Relaxed structures from a DFT study of N on O's site in amorphous In-Ga-Zn oxide (In:Ga:Zn = 3:1:1)

They can include metastable forms and reference structures, such as a clean host or a free molecule. Learned potentials proposed many of the starting structures, and made any amorphous part.

A periodic cell (Ga14In42NO97Zn14, charge -1), relaxed in r2SCAN:
168
Lattice="12.9995 0 0 0 12.9995 0 0 0 12.9995" pbc="T T T"
O 12.514 2.351 0.14
O 2.43 2.459 0.136
N 5.37 8.29 0.071
In 0.821 4.063 0.348
In 1.702 11.343 0.419
O 8.163 6.533 0.531
In 9.138 4.545 0.59
O 9 12.408 0.645
O 9.778 2.536 0.726
O 8.646 9.41 0.724
In 12.748 8.864 0.827
Zn 3.812 1.23 0.897
In 5.628 3.836 1.101
O 3.568 10.48 1.112
O 11.359 10.75 1.102
Ga 5.234 11.311 1.128
Zn 6.83 8.735 1.243
O 2.44 4.884 1.325
O 0.245 6.895 1.396
Zn 4.975 6.785 1.497
O 10.93 7.902 1.565
O 0.976 0.045 1.735
O 4.868 12.941 1.804
In 11.471 2.364 1.921
O 3.06 7.774 1.854
O 7.476 4.155 1.954
O 0.871 10.212 2.024
O 12.49 4.377 2.063
Ga 1.845 6.424 2.11
O 6.545 10.525 2.135
Ga 11.601 6.186 2.226
O 4.489 2.528 2.303
Ga 9.08 12.996 2.349
O 9.941 5.301 2.413
In 9.99 9.672 2.415
O 10.871 0.444 2.602
In 12.355 11.872 2.627
O 6.433 7.505 2.773
O 4.79 5.22 2.873
In 8.258 6.48 2.85
O 7.769 1.127 2.978
In 2.77 9.639 2.984
In 3.092 3.937 3.167
In 5.578 1.007 3.487
O 9.071 11.412 3.476
In 8.041 3.159 3.605
In 1.81 0.503 3.681
O 9.155 8.245 3.7
O 1.527 2.631 3.798
O 1.6 5.601 3.78
O 11.229 2.897 3.916
O 11.815 6.598 4.048
O 11.65 10.269 3.976
In 7.133 10.878 4.1
O 2.38 11.457 4.09
In 12.996 4.054 4.172
O 7.66 5.223 4.549
Zn 5.896 8.231 4.464
O 1.534 8.733 4.474
O 4.328 9.499 4.47
O 3.689 0.857 4.606
O 0.052 12.702 4.565
O 6.185 2.802 4.681
O 5.846 12.312 4.7
In 5.535 5.085 4.837
In 0.578 6.955 5.067
Zn 10.379 11.3 5.086
In 10.653 8.039 5.183
Ga 10.523 1.914 5.274
In 0.651 10.488 5.309
O 8.85 2.64 5.439
O 3.625 4.139 5.368
O 6.953 9.447 5.509
In 3.986 11.67 5.472
O 5.124 6.972 5.803
O 10.262 0.13 5.856
In 3.353 8.421 6.025
O 0.045 4.862 6.138
In 3.307 2.189 6.169
Zn 8.755 5.012 6.176
O 9.877 9.798 6.238
Ga 6.966 2.38 6.328
O 9.414 6.896 6.424
O 11.885 2.235 6.484
O 2.037 6.93 6.54
O 12.392 8.138 6.458
In 12.77 0.31 6.631
O 2.463 10.289 6.589
O 1.877 0.686 6.696
Zn 8.229 8.689 6.663
O 12.418 11.243 6.843
O 7.362 0.712 7.034
In 2.729 5.087 7.144
O 5.157 2.169 7.232
Ga 9.107 0.255 7.313
Ga 11.905 3.947 7.287
O 7.343 3.95 7.289
O 10.122 4.38 7.475
O 4.503 11.887 7.506
O 2.339 3.154 7.94
O 4.626 5.279 7.994
In 10.927 10.39 8.05
In 5.628 7.068 8.096
In 0.14 7.228 8.174
O 7.538 7.656 8.157
O 3.958 8.413 8.216
In 5.614 0.431 8.353
O 9.356 11.79 8.388
Zn 5.587 3.754 8.467
In 9.549 6.787 8.537
In 3.21 10.496 8.527
In 1.971 1.085 8.747
O 9.574 1.471 8.662
O 12.764 0.625 8.774
In 8.752 3.415 8.929
O 1.65 5.902 8.862
O 9.801 8.89 8.93
O 12.431 3.664 9.032
O 11.526 6.488 9.246
O 1.133 8.731 9.269
O 1.979 11.997 9.403
Zn 11.462 1.849 9.475
Zn 2.669 7.531 9.518
O 6.728 2.771 9.663
O 4 0.964 9.764
O 6.723 12.51 9.84
In 1.401 4.079 9.856
O 8.882 5.291 9.852
Zn 0.129 12.075 9.93
O 11.858 10.685 9.971
Ga 8.538 9.343 10.137
O 6.714 9.567 10.084
In 8.828 12.798 10.176
O 5.79 6.476 10.371
O 4.172 10.674 10.476
O 1.552 2.017 10.603
O 3.488 4.293 10.594
O 10.398 2.998 10.726
In 11.378 4.915 10.683
Ga 5.939 11.105 10.689
Zn 0.048 9.194 10.755
Zn 3.316 12.367 10.798
O 8.503 7.815 11.154
O 10.688 0.238 11.262
In 3.605 2.383 11.314
O 3.144 7.158 11.309
Zn 6.018 8.272 11.322
O 8.988 10.853 11.274
Ga 4.304 5.746 11.361
In 7.566 5.919 11.406
Ga 6.891 2.459 11.465
O 0.339 4.801 11.503
O 8.226 1.246 11.576
O 11.571 8.959 12.035
In 11.125 11.248 12.023
O 0.186 12.124 12.021
Ga 9.953 1.763 12.076
O 7.564 4.01 12.204
O 10.546 5.67 12.428
O 1.398 9.427 12.383
In 0.942 1.037 12.529
O 5.35 2.278 12.495
O 6.286 11.316 12.528
O 2.878 12.904 12.544
In 9.871 7.694 12.735
In 3.336 8.653 12.792
O 5.098 5.432 12.97
Ga 8.08 11.029 12.997

A periodic cell (Ga14In42NO97Zn14, charge -1), relaxed in HSE06:
168
Lattice="12.9995 0 0 0 12.9995 0 0 0 12.9995" pbc="T T T"
Ga 8.085 11.029 0.016
O 2.45 2.453 0.105
N 5.34 8.299 0.095
O 12.561 2.326 0.187
In 0.819 4.045 0.351
In 1.698 11.337 0.437
O 8.156 6.545 0.526
In 9.119 4.561 0.594
O 9.806 2.573 0.698
O 8.646 9.413 0.744
O 8.971 12.423 0.655
In 12.742 8.871 0.839
Zn 3.841 1.232 0.864
In 5.633 3.833 1.079
O 3.552 10.474 1.141
O 11.353 10.767 1.102
Ga 5.222 11.295 1.136
O 2.405 4.866 1.347
Zn 6.824 8.728 1.252
O 0.231 6.905 1.403
Zn 4.973 6.782 1.508
O 10.931 7.91 1.565
O 0.984 0.026 1.753
O 4.874 12.937 1.788
In 11.459 2.373 1.92
O 7.47 4.127 1.938
O 3.025 7.766 1.877
O 0.863 10.206 2.027
O 12.48 4.385 2.062
Ga 1.818 6.409 2.121
O 6.524 10.512 2.147
Ga 11.6 6.196 2.246
O 4.503 2.533 2.282
O 9.933 5.322 2.404
In 10.006 9.67 2.43
Ga 9.074 12.992 2.355
O 10.862 0.454 2.595
In 12.345 11.892 2.621
O 6.444 7.494 2.789
O 4.782 5.216 2.886
In 8.268 6.494 2.865
O 7.755 1.119 2.969
In 2.741 9.625 3.002
In 3.108 3.931 3.163
In 5.567 1.002 3.467
O 9.062 11.404 3.471
In 8.002 3.144 3.595
In 1.813 0.504 3.679
O 9.191 8.232 3.71
O 1.552 2.63 3.776
O 1.585 5.599 3.788
O 11.282 2.865 3.92
O 11.654 10.319 3.951
O 11.819 6.627 4.054
In 7.132 10.892 4.084
O 2.388 11.458 4.091
In 0.024 4.039 4.151
O 7.652 5.21 4.535
Zn 5.885 8.238 4.475
O 1.497 8.755 4.513
O 4.298 9.478 4.48
O 3.683 0.859 4.6
O 0.075 12.708 4.577
O 6.175 2.779 4.671
O 5.833 12.307 4.667
In 5.535 5.099 4.828
In 0.575 6.944 5.091
Zn 10.376 11.289 5.086
In 10.636 7.99 5.226
Ga 10.527 1.897 5.26
In 0.667 10.536 5.298
O 8.85 2.617 5.393
O 3.647 4.131 5.374
O 6.969 9.463 5.48
In 3.995 11.67 5.45
O 10.237 0.121 5.846
O 5.138 6.966 5.814
In 3.329 8.432 6.037
O 0.022 4.829 6.104
In 3.328 2.188 6.168
Zn 8.753 5.007 6.172
O 9.908 9.781 6.246
Ga 6.972 2.36 6.303
O 11.869 2.191 6.496
O 2.081 6.896 6.501
O 9.384 6.884 6.467
O 12.364 8.038 6.494
In 12.796 0.307 6.641
O 2.488 10.316 6.593
O 1.887 0.714 6.709
Zn 8.223 8.729 6.679
O 12.425 11.243 6.841
O 7.37 0.71 7.036
O 5.166 2.157 7.226
In 2.764 5.085 7.153
Ga 9.114 0.258 7.316
O 7.346 3.927 7.258
Ga 11.902 3.918 7.262
O 10.121 4.323 7.438
O 4.542 11.918 7.469
O 2.368 3.163 7.939
O 4.638 5.298 8.023
In 5.614 7.088 8.079
In 10.931 10.406 8.059
In 0.074 7.173 8.219
O 7.503 7.699 8.164
O 3.95 8.435 8.211
In 5.633 0.442 8.36
Zn 5.613 3.756 8.43
O 9.374 11.805 8.398
In 3.285 10.551 8.497
In 9.499 6.827 8.577
In 1.984 1.095 8.748
O 9.574 1.47 8.667
O 12.785 0.621 8.774
O 1.63 5.891 8.838
In 8.755 3.409 8.889
O 9.78 8.923 8.921
O 12.442 3.668 9.008
O 11.462 6.461 9.277
O 1.052 8.665 9.285
Zn 11.473 1.859 9.443
O 2.004 12.001 9.383
Zn 2.633 7.548 9.507
O 6.744 2.781 9.649
O 4.011 0.98 9.764
In 1.396 4.08 9.846
O 8.82 5.277 9.793
O 6.747 12.512 9.832
Zn 0.153 12.069 9.928
O 11.862 10.695 9.978
Ga 8.555 9.351 10.177
O 6.736 9.565 10.154
In 8.844 12.804 10.183
O 5.802 6.476 10.402
O 4.214 10.721 10.431
O 1.564 2.021 10.592
O 3.462 4.317 10.604
O 10.42 2.999 10.715
In 11.38 4.898 10.694
Ga 5.972 11.12 10.705
Zn 0.028 9.185 10.778
Zn 3.319 12.381 10.796
O 8.588 7.783 11.123
O 10.678 0.234 11.282
In 3.611 2.412 11.291
O 3.178 7.198 11.288
Zn 5.946 8.267 11.327
O 9 10.863 11.293
Ga 6.903 2.485 11.447
Ga 4.301 5.758 11.367
In 7.597 5.932 11.384
O 0.332 4.768 11.505
O 8.232 1.269 11.558
In 11.139 11.257 12.029
O 0.198 12.13 12.025
Ga 9.952 1.776 12.06
O 11.565 8.972 12.061
O 7.547 4.039 12.2
O 10.502 5.663 12.4
O 1.399 9.424 12.406
In 0.969 1.031 12.524
O 5.355 2.296 12.463
O 6.29 11.311 12.544
O 2.871 12.88 12.549
In 9.876 7.688 12.753
In 3.311 8.631 12.838
O 5.026 5.418 12.998
